Relaxed structures from a DFT study of interstitial Si at the Si core of the Frank partial of vacancy type in SiC (P63mc)

They can include metastable forms and reference structures, such as a clean host or a free molecule. Learned potentials proposed many of the starting structures, and made any amorphous part.

The defect in the dipole's cell (C360Si361), relaxed in r2SCAN:
721
Lattice="15.9459 -19.0004 0.0069 16.0182 19.0004 0.1043 0 0 12.3107" pbc="T T T"
Si 21.266 -10.888 0.046
C 15.934 -9.07 0.033
Si 19.471 -8.436 0.049
C 14.189 -6.486 0.05
C 21.249 -9.001 0.053
Si 24.797 -8.051 0.065
C 19.473 -6.548 0.069
Si 15.974 -5.93 0.066
Si 21.228 -5.871 0.073
C 16.018 -4.06 0.099
C 21.241 -4.003 0.091
C 10.702 -3.708 0.066
Si 17.78 -3.44 0.103
Si 12.54 -3.336 0.099
C 17.852 -1.567 0.14
Si 16.117 -0.936 0.15
Si 21.352 -0.92 0.139
C 8.992 2.865 0.118
C 19.496 3.419 0.139
Si 21.257 3.984 0.131
Si 16.031 4.057 0.141
C 10.692 5.603 0.114
Si 7.123 5.744 0.068
C 21.281 5.845 0.1
C 16.012 5.93 0.116
Si 12.46 6.374 0.115
Si 17.772 6.572 0.107
C 7.128 7.649 0.066
C 12.47 8.252 0.095
C 17.769 8.464 0.088
Si 10.661 8.676 0.087
Si 15.992 9.081 0.088
C 10.662 10.555 0.067
C 12.682 -1.512 0.178
Si 10.974 -0.87 0.23
C 16.12 0.93 0.17
Si 19.531 1.548 0.192
Si 14.384 1.55 0.194
C 14.293 3.41 0.154
Si 10.735 3.745 0.15
C 11.039 0.918 0.288
C 21.26 0.91 0.258
Si 9.22 1.024 0.396
Si 6.363 0.229 1.227
C 7.995 -3.319 1.409
Si 4.459 -2.305 1.423
C 4.506 -0.356 1.352
Si 0.807 0.327 1.442
C 16.798 -16.749 1.481
C 18.626 -14.198 1.525
C 13.242 -14.032 1.512
Si 15.041 -13.483 1.521
C 15.045 -11.565 1.547
C 9.732 -11.095 1.525
Si 13.289 -10.818 1.542
C 7.943 -8.387 1.504
Si 11.511 -8.145 1.542
C 6.161 -5.675 1.479
Si 7.966 -5.224 1.465
C 2.629 -2.901 1.45
C 25.273 0.451 1.47
Si 27.202 0.532 1.543
C 6.358 2.285 1.482
Si 2.678 2.88 1.476
Si 20.414 -13.518 1.551
C 20.403 -11.59 1.576
Si 18.61 -10.995 1.564
C 18.596 -9.096 1.581
C 13.264 -8.927 1.558
C 23.922 -8.755 1.601
Si 16.827 -8.455 1.578
Si 22.116 -8.311 1.595
C 16.837 -6.567 1.602
C 22.112 -6.443 1.607
C 11.513 -6.264 1.558
Si 18.602 -5.939 1.61
Si 13.332 -5.831 1.591
Si 23.86 -5.719 1.601
C 18.633 -4.066 1.635
C 13.388 -3.983 1.634
C 23.835 -3.898 1.602
Si 15.169 -3.418 1.642
Si 20.383 -3.41 1.634
Si 9.812 -3.011 1.608
Si 25.488 -2.981 1.592
C 29.105 -2.928 1.58
Si 24.221 -1.107 1.574
C 30.91 -0.301 1.567
C 27.378 2.526 1.59
Si 29.201 3.032 1.594
Si 8.043 3.307 1.632
Si 23.88 3.803 1.605
C 8.035 5.217 1.619
C 23.936 5.649 1.607
C 18.641 5.933 1.648
Si 25.758 6.008 1.614
Si 9.781 6.094 1.645
Si 20.415 6.511 1.634
C 9.799 7.977 1.628
Si 7.983 8.368 1.606
C 15.124 8.424 1.632
C 20.418 8.392 1.619
Si 23.994 8.724 1.613
Si 13.33 8.943 1.629
Si 18.655 9.079 1.623
C 13.318 10.843 1.609
C 18.64 10.978 1.607
Si 11.509 11.297 1.602
Si 22.2 11.415 1.604
Si 16.856 11.637 1.605
C 11.492 13.214 1.59
C 16.838 13.558 1.587
Si 13.214 14.093 1.586
Si 18.636 14.175 1.58
Si 14.973 16.758 1.567
C 15.26 -1.554 1.684
C 20.476 -1.55 1.667
Si 13.537 -0.915 1.714
Si 18.715 -0.94 1.676
C 13.56 0.927 1.743
C 18.675 0.925 1.716
Si 16.943 1.562 1.709
C 11.679 3.321 1.7
C 16.892 3.439 1.682
C 22.093 3.358 1.678
Si 13.409 3.99 1.689
Si 18.637 4.057 1.672
C 13.374 5.841 1.658
Si 15.127 6.538 1.652
C 9.946 -1.179 1.798
Si 11.823 1.507 1.8
Si 22.157 1.51 1.833
C 8.764 -0.07 2.046
C 7.285 -0.561 2.615
Si 7.179 -2.511 2.903
Si 3.581 0.306 2.922
Si 24.475 1.259 2.943
C 14.054 -16.686 3.023
Si 15.888 -16.094 3.026
Si 8.843 -7.85 3.044
C 8.828 -5.951 3.022
Si 5.309 -4.947 3.011
C 5.345 -3.004 2.972
C 1.741 -0.322 2.963
C 3.6 2.239 3.005
Si 5.414 2.908 3.029
C 15.922 -14.168 3.055
Si 17.721 -13.553 3.067
Si 12.387 -13.294 3.054
C 17.72 -11.635 3.096
C 12.385 -11.381 3.076
Si 15.945 -10.966 3.09
Si 21.266 -10.888 3.122
Si 10.638 -10.566 3.066
C 15.933 -9.072 3.109
C 21.249 -9.001 3.128
C 10.598 -8.676 3.075
Si 14.175 -8.364 3.103
Si 19.47 -8.437 3.125
Si 24.798 -8.05 3.139
C 14.188 -6.487 3.127
C 19.473 -6.55 3.146
C 24.797 -6.181 3.136
Si 15.972 -5.93 3.142
Si 21.228 -5.873 3.148
Si 10.655 -5.571 3.096
Si 26.517 -5.272 3.135
C 10.703 -3.708 3.144
Si 22.978 -3.327 3.138
C 26.484 -3.339 3.132
Si 28.155 -2.329 3.12
C 23.141 -1.425 3.134
C 28.058 -0.264 3.097
Si 29.977 0.361 3.104
C 24.697 3.086 3.129
Si 26.548 3.326 3.133
C 5.391 4.871 3.082
C 26.604 5.248 3.149
Si 7.123 5.744 3.144
Si 23.072 6.337 3.147
C 7.128 7.651 3.142
C 10.663 10.557 3.142
C 21.301 10.848 3.146
C 15.973 10.984 3.149
Si 14.173 11.556 3.145
Si 19.536 11.588 3.143
C 14.145 13.498 3.129
C 19.525 13.508 3.124
Si 15.927 14.191 3.124
C 15.906 16.12 3.106
Si 17.732 16.753 3.092
C 16.016 -4.06 3.175
C 21.239 -4.007 3.165
Si 17.776 -3.441 3.176
Si 12.541 -3.336 3.177
C 17.846 -1.568 3.203
Si 16.112 -0.935 3.221
Si 21.337 -0.922 3.209
C 16.105 0.93 3.247
C 8.993 2.865 3.196
C 14.29 3.411 3.232
C 19.481 3.424 3.214
Si 10.736 3.745 3.228
Si 21.235 4.003 3.202
Si 16.028 4.059 3.218
C 10.693 5.603 3.192
C 16.011 5.932 3.194
C 21.273 5.86 3.175
Si 12.461 6.374 3.193
Si 17.771 6.574 3.185
C 23.076 8.209 3.152
C 12.471 8.253 3.173
C 17.769 8.465 3.166
Si 10.662 8.677 3.163
Si 21.32 8.958 3.157
Si 15.992 9.081 3.167
C 12.684 -1.511 3.257
Si 10.975 -0.87 3.308
C 21.233 0.911 3.314
Si 14.376 1.551 3.271
Si 19.505 1.552 3.259
C 11.041 0.918 3.366
Si 9.222 1.025 3.474
Si 6.362 0.23 4.304
C 4.503 -0.356 4.428
Si 7.966 -5.224 4.543
C 7.995 -3.318 4.487
C 2.629 -2.9 4.53
Si 4.458 -2.305 4.501
Si 0.82 0.328 4.508
C 16.804 -16.746 4.555
C 18.629 -14.196 4.601
C 13.24 -14.031 4.589
Si 15.041 -13.482 4.598
Si 20.415 -13.517 4.627
C 15.045 -11.565 4.624
C 9.732 -11.097 4.602
Si 18.611 -10.995 4.64
Si 13.288 -10.819 4.618
C 13.264 -8.928 4.634
C 7.942 -8.388 4.584
Si 11.511 -8.146 4.62
C 11.514 -6.264 4.636
C 6.161 -5.675 4.558
C 30.943 -0.298 4.623
C 25.246 0.438 4.594
Si 27.205 0.548 4.635
C 6.358 2.285 4.559
Si 2.681 2.882 4.552
Si 14.981 16.762 4.644
C 20.404 -11.588 4.652
C 18.595 -9.097 4.657
C 23.922 -8.753 4.678
Si 16.826 -8.456 4.654
Si 22.115 -8.314 4.671
C 16.834 -6.568 4.678
C 22.109 -6.448 4.684
Si 18.598 -5.942 4.686
Si 13.332 -5.831 4.668
Si 23.859 -5.732 4.672
C 18.624 -4.071 4.71
C 13.389 -3.982 4.712
C 23.831 -3.918 4.67
Si 15.171 -3.418 4.72
Si 20.369 -3.418 4.703
Si 9.812 -3.011 4.686
Si 25.478 -2.997 4.669
C 29.11 -2.922 4.66
C 20.436 -1.559 4.72
Si 24.199 -1.129 4.668
Si 18.69 -0.939 4.742
C 27.375 2.526 4.661
Si 29.204 3.034 4.669
Si 8.043 3.307 4.709
C 22.07 3.386 4.739
Si 23.866 3.816 4.663
C 8.035 5.217 4.695
C 23.931 5.656 4.676
C 13.374 5.841 4.736
C 18.64 5.934 4.728
Si 25.756 6.007 4.69
Si 9.781 6.094 4.722
Si 15.127 6.537 4.731
Si 20.415 6.51 4.717
C 9.798 7.977 4.704
Si 7.983 8.369 4.683
C 15.125 8.423 4.71
C 20.418 8.392 4.7
Si 23.994 8.722 4.694
Si 13.331 8.941 4.708
Si 18.655 9.079 4.702
C 13.32 10.841 4.688
C 18.64 10.978 4.686
Si 11.511 11.292 4.677
Si 22.199 11.415 4.683
Si 16.856 11.637 4.685
C 11.496 13.206 4.663
C 16.838 13.56 4.668
Si 13.216 14.095 4.666
Si 18.636 14.176 4.659
C 15.266 -1.553 4.763
Si 13.54 -0.915 4.793
C 13.562 0.927 4.825
C 18.651 0.926 4.783
Si 16.929 1.564 4.783
C 11.68 3.321 4.779
C 16.887 3.441 4.76
Si 13.409 3.99 4.768
Si 18.633 4.059 4.752
C 9.947 -1.179 4.876
Si 11.824 1.507 4.88
Si 22.085 1.538 4.859
C 8.764 -0.069 5.124
C 7.284 -0.56 5.692
Si 24.256 1.339 5.898
Si 7.179 -2.51 5.981
C 1.741 -0.318 6.041
Si 3.581 0.308 6.001
C 14.08 -16.667 6.095
Si 15.905 -16.081 6.101
C 15.931 -14.158 6.132
Si 17.728 -13.548 6.144
Si 12.389 -13.289 6.131
Si 10.638 -10.567 6.144
Si 8.844 -7.849 6.122
C 8.828 -5.95 6.1
Si 5.31 -4.947 6.089
C 5.345 -3.003 6.05
C 28.201 -0.213 6.119
C 3.602 2.241 6.082
Si 5.415 2.909 6.106
C 17.723 -11.631 6.173
C 12.386 -11.378 6.153
Si 15.948 -10.962 6.166
Si 21.267 -10.887 6.199
C 15.934 -9.07 6.186
C 21.249 -8.999 6.206
C 10.598 -8.677 6.153
Si 14.176 -8.363 6.179
Si 19.468 -8.439 6.202
Si 24.795 -8.051 6.22
C 19.467 -6.555 6.222
C 14.188 -6.486 6.204
C 24.792 -6.178 6.217
Si 15.973 -5.93 6.22
Si 21.218 -5.881 6.223
Si 10.656 -5.571 6.174
Si 26.521 -5.294 6.208
C 21.219 -4.022 6.238
C 10.703 -3.707 6.222
Si 22.948 -3.359 6.191
C 26.491 -3.36 6.188
Si 28.167 -2.311 6.206
C 23.039 -1.505 6.155
Si 30.045 0.381 6.155
C 24.701 3.102 6.171
Si 26.547 3.33 6.19
C 5.392 4.872 6.159
C 26.607 5.248 6.225
Si 7.123 5.744 6.221
Si 23.078 6.319 6.233
C 7.128 7.649 6.218
C 23.079 8.197 6.233
C 17.769 8.464 6.245
Si 10.66 8.676 6.24
Si 21.322 8.954 6.237
Si 15.992 9.081 6.245
C 10.661 10.556 6.218
C 21.303 10.845 6.224
C 15.973 10.985 6.227
Si 14.172 11.556 6.225
Si 19.536 11.587 6.222
C 14.141 13.502 6.21
C 19.526 13.508 6.202
Si 15.924 14.196 6.205
C 15.903 16.126 6.188
Si 17.731 16.756 6.172
C 16.018 -4.06 6.254
Si 17.779 -3.44 6.256
Si 12.541 -3.336 6.255
C 17.853 -1.566 6.289
C 12.685 -1.511 6.335
Si 16.117 -0.935 6.304
Si 21.272 -0.934 6.253
C 16.116 0.931 6.335
C 21.179 0.903 6.346
Si 19.478 1.551 6.322
C 8.992 2.865 6.274
C 14.292 3.41 6.312
C 19.482 3.423 6.293
Si 10.735 3.745 6.306
Si 21.242 3.993 6.284
Si 16.029 4.057 6.299
C 10.692 5.603 6.269
C 16.012 5.93 6.273
C 21.276 5.851 6.261
Si 12.46 6.374 6.271
Si 17.771 6.572 6.266
C 12.47 8.252 6.251
Si 10.976 -0.87 6.386
C 11.041 0.918 6.445
Si 14.381 1.551 6.355
Si 9.221 1.024 6.552
Si 6.361 0.23 7.382
C 4.502 -0.355 7.506
C 16.812 -16.737 7.634
C 6.162 -5.675 7.635
Si 7.966 -5.224 7.621
C 7.995 -3.318 7.564
C 2.629 -2.898 7.608
Si 4.458 -2.304 7.579
Si 0.823 0.336 7.593
C 23.806 0.788 7.645
C 6.358 2.286 7.637
Si 2.686 2.886 7.63
C 18.633 -14.192 7.679
C 13.257 -14.008 7.665
Si 15.056 -13.467 7.676
Si 20.417 -13.516 7.705
C 15.051 -11.555 7.702
C 20.406 -11.587 7.73
C 9.731 -11.102 7.679
Si 18.613 -10.992 7.718
Si 13.291 -10.815 7.695
C 18.596 -9.096 7.736
C 13.265 -8.925 7.712
Si 16.827 -8.455 7.732
C 7.943 -8.389 7.661
Si 22.116 -8.31 7.749
Si 11.511 -8.145 7.697
C 11.514 -6.264 7.713
Si 13.333 -5.831 7.746
C 23.83 -3.863 7.748
Si 25.518 -3.036 7.714
C 29.102 -2.912 7.738
C 30.945 -0.278 7.717
Si 27.532 0.626 7.698
C 27.414 2.577 7.728
Si 29.249 3.07 7.744
C 11.491 13.19 7.742
C 16.838 13.56 7.745
Si 13.204 14.099 7.748
Si 18.636 14.177 7.737
Si 14.972 16.776 7.729
C 23.919 -8.761 7.753
C 16.834 -6.567 7.756
C 22.111 -6.437 7.761
Si 18.598 -5.942 7.765
Si 23.861 -5.711 7.755
C 18.628 -4.069 7.79
C 13.389 -3.982 7.79
Si 15.172 -3.418 7.799
Si 20.376 -3.417 7.79
Si 9.813 -3.011 7.764
C 15.266 -1.554 7.843
C 20.458 -1.551 7.825
Si 23.809 -1.036 7.757
Si 18.705 -0.941 7.834
Si 8.043 3.307 7.787
C 22.103 3.326 7.814
C 16.894 3.438 7.842
Si 23.898 3.755 7.753
Si 13.41 3.99 7.846
Si 18.64 4.055 7.833
C 8.034 5.217 7.773
C 23.94 5.615 7.766
C 13.374 5.84 7.814
C 18.643 5.93 7.808
Si 25.758 6 7.767
Si 9.78 6.094 7.8
Si 15.127 6.537 7.809
Si 20.418 6.505 7.798
C 9.798 7.977 7.782
Si 7.982 8.365 7.759
C 15.125 8.422 7.788
C 20.418 8.388 7.779
Si 23.995 8.721 7.771
Si 13.332 8.939 7.786
Si 18.656 9.078 7.781
C 13.321 10.836 7.765
C 18.64 10.977 7.764
Si 11.512 11.285 7.754
Si 22.2 11.415 7.761
Si 16.856 11.637 7.762
Si 13.541 -0.915 7.872
C 13.563 0.926 7.904
C 18.688 0.926 7.883
Si 22.082 1.474 7.856
Si 16.95 1.562 7.875
C 11.68 3.321 7.857
C 9.946 -1.179 7.954
Si 11.825 1.506 7.958
C 8.763 -0.069 8.201
Si 26.08 -0.886 8.455
C 7.284 -0.561 8.769
C 5.345 -3.003 9.128
Si 7.179 -2.51 9.058
C 1.742 -0.317 9.124
Si 3.581 0.309 9.081
Si 24.887 1.167 9.107
C 14.105 -16.632 9.179
Si 15.918 -16.062 9.181
C 15.941 -14.145 9.21
Si 17.733 -13.541 9.223
Si 12.402 -13.28 9.21
C 12.39 -11.373 9.231
Si 15.951 -10.96 9.246
Si 10.639 -10.568 9.221
C 10.599 -8.677 9.229
Si 8.845 -7.85 9.199
C 8.828 -5.951 9.177
Si 5.31 -4.947 9.166
Si 28.091 -2.271 9.235
C 3.602 2.242 9.161
Si 5.415 2.909 9.185
C 5.392 4.873 9.237
Si 17.73 16.757 9.249
C 17.727 -11.626 9.252
Si 21.267 -10.887 9.277
C 15.935 -9.068 9.266
C 21.249 -8.999 9.283
Si 14.176 -8.362 9.258
Si 19.469 -8.438 9.281
Si 24.787 -8.064 9.294
C 19.469 -6.553 9.301
C 14.189 -6.486 9.282
C 24.774 -6.203 9.292
Si 15.974 -5.93 9.299
Si 21.221 -5.88 9.306
Si 10.656 -5.571 9.252
Si 26.492 -5.344 9.291
C 16.019 -4.06 9.332
C 21.228 -4.02 9.323
C 10.703 -3.708 9.299
C 26.441 -3.458 9.281
Si 17.78 -3.441 9.336
Si 22.962 -3.354 9.322
Si 12.541 -3.336 9.333
C 28.295 -0.121 9.324
Si 30.087 0.424 9.289
C 24.752 3.023 9.277
Si 26.59 3.356 9.298
C 26.62 5.261 9.303
C 10.692 5.603 9.347
Si 7.123 5.744 9.3
C 21.286 5.835 9.333
Si 23.084 6.316 9.305
Si 12.46 6.374 9.349
Si 17.772 6.571 9.343
C 7.129 7.65 9.298
C 23.08 8.194 9.308
C 12.47 8.251 9.328
C 17.769 8.464 9.322
Si 10.66 8.675 9.319
Si 21.324 8.953 9.313
Si 15.992 9.08 9.323
C 10.659 10.555 9.299
C 21.304 10.844 9.301
C 15.972 10.984 9.304
Si 14.171 11.556 9.3
Si 19.537 11.587 9.299
C 14.14 13.5 9.284
C 19.526 13.508 9.279
Si 15.922 14.196 9.28
C 15.903 16.127 9.263
C 17.855 -1.568 9.373
C 12.684 -1.511 9.412
C 23.044 -1.499 9.359
Si 16.118 -0.937 9.384
Si 21.3 -0.934 9.395
C 16.118 0.928 9.412
Si 19.563 1.549 9.421
Si 14.384 1.55 9.432
C 8.992 2.865 9.352
C 14.294 3.41 9.389
C 19.503 3.417 9.372
Si 10.735 3.745 9.384
Si 21.265 3.97 9.361
Si 16.031 4.057 9.377
C 16.012 5.93 9.351
Si 10.975 -0.87 9.463
C 11.04 0.918 9.522
C 21.34 0.91 9.462
Si 9.221 1.024 9.63
Si 6.361 0.23 10.46
C 7.995 -3.318 10.642
C 4.502 -0.355 10.586
C 16.81 -16.739 10.715
C 13.252 -14.016 10.746
C 7.943 -8.389 10.738
C 6.162 -5.675 10.712
Si 7.966 -5.224 10.698
C 2.629 -2.899 10.685
Si 4.458 -2.304 10.656
Si 0.828 0.333 10.683
C 6.357 2.286 10.715
Si 2.684 2.885 10.711
C 18.632 -14.193 10.758
Si 15.051 -13.472 10.754
Si 20.417 -13.516 10.784
C 15.05 -11.558 10.78
C 20.406 -11.587 10.809
C 9.734 -11.098 10.758
Si 18.613 -10.992 10.798
Si 13.292 -10.814 10.775
C 18.596 -9.095 10.816
C 13.265 -8.925 10.79
C 23.919 -8.759 10.837
Si 16.828 -8.454 10.811
Si 22.113 -8.315 10.83
Si 11.511 -8.145 10.774
C 16.836 -6.567 10.835
C 22.106 -6.449 10.843
C 11.514 -6.264 10.791
Si 18.601 -5.941 10.844
Si 13.333 -5.831 10.824
Si 23.854 -5.735 10.84
C 23.824 -3.921 10.845
Si 9.812 -3.011 10.841
Si 25.478 -3.019 10.808
C 29.085 -2.91 10.794
Si 24.256 -1.109 10.787
C 30.962 -0.286 10.815
C 25.323 0.473 10.798
Si 27.289 0.582 10.814
C 27.403 2.558 10.831
Si 29.229 3.054 10.828
Si 23.909 3.768 10.833
C 23.948 5.625 10.829
Si 25.764 6.006 10.848
Si 7.982 8.366 10.84
Si 23.996 8.721 10.847
C 13.32 10.837 10.842
C 18.641 10.976 10.841
Si 11.511 11.287 10.839
Si 22.201 11.415 10.837
Si 16.856 11.637 10.839
C 11.492 13.196 10.827
C 16.837 13.56 10.82
Si 13.202 14.103 10.813
Si 18.636 14.176 10.814
Si 14.966 16.772 10.794
C 18.631 -4.068 10.869
C 13.389 -3.983 10.867
Si 15.171 -3.419 10.876
Si 20.378 -3.412 10.873
C 15.265 -1.555 10.92
C 20.451 -1.549 10.922
Si 13.54 -0.916 10.949
Si 18.706 -0.941 10.92
C 18.704 0.925 10.947
Si 16.96 1.562 10.942
Si 8.042 3.307 10.865
C 11.68 3.321 10.934
C 22.113 3.347 10.909
C 16.899 3.438 10.916
Si 13.409 3.99 10.923
Si 18.646 4.053 10.908
C 8.034 5.217 10.851
C 13.374 5.841 10.892
C 18.645 5.929 10.882
Si 9.78 6.094 10.878
Si 15.127 6.537 10.885
Si 20.421 6.501 10.869
C 9.798 7.977 10.861
C 15.125 8.422 10.865
C 20.42 8.385 10.853
Si 13.331 8.939 10.863
Si 18.656 9.077 10.856
C 9.946 -1.18 11.031
C 13.562 0.926 10.979
Si 11.824 1.506 11.035
Si 22.193 1.503 11.089
C 8.762 -0.07 11.279
C 7.284 -0.561 11.847
Si 7.179 -2.511 12.136
Si 5.31 -4.947 12.244
C 5.345 -3.004 12.205
C 1.744 -0.32 12.207
Si 3.582 0.307 12.162
Si 24.48 1.292 12.218
C 3.601 2.24 12.24
C 14.064 -16.679 12.258
Si 15.895 -16.089 12.259
C 15.926 -14.164 12.288
Si 17.724 -13.551 12.301
Si 12.394 -13.286 12.288
C 17.722 -11.633 12.329
C 12.389 -11.376 12.309
Si 15.947 -10.964 12.325
Si 10.639 -10.566 12.3
C 10.599 -8.676 12.307
Si 14.176 -8.363 12.337
Si 8.844 -7.849 12.277
C 8.828 -5.95 12.254
Si 10.655 -5.571 12.329
Si 28.159 -2.33 12.341
C 28.103 -0.256 12.341
Si 29.998 0.366 12.34
Si 5.414 2.909 12.264
C 5.391 4.871 12.316
C 15.899 16.123 12.337
Si 17.729 16.754 12.326
C 24.795 -6.183 12.375
Si 26.516 -5.272 12.366
Si 22.982 -3.321 12.376
C 26.482 -3.337 12.356
C 23.157 -1.422 12.361
C 24.716 3.11 12.378
Si 26.561 3.341 12.376
C 26.613 5.259 12.385
Si 23.082 6.319 12.379
C 23.08 8.197 12.383
Si 21.323 8.954 12.388
C 21.303 10.845 12.378
C 15.972 10.984 12.381
Si 14.171 11.558 12.376
Si 19.537 11.587 12.376
C 14.14 13.502 12.357
C 19.526 13.507 12.356
Si 15.923 14.194 12.355
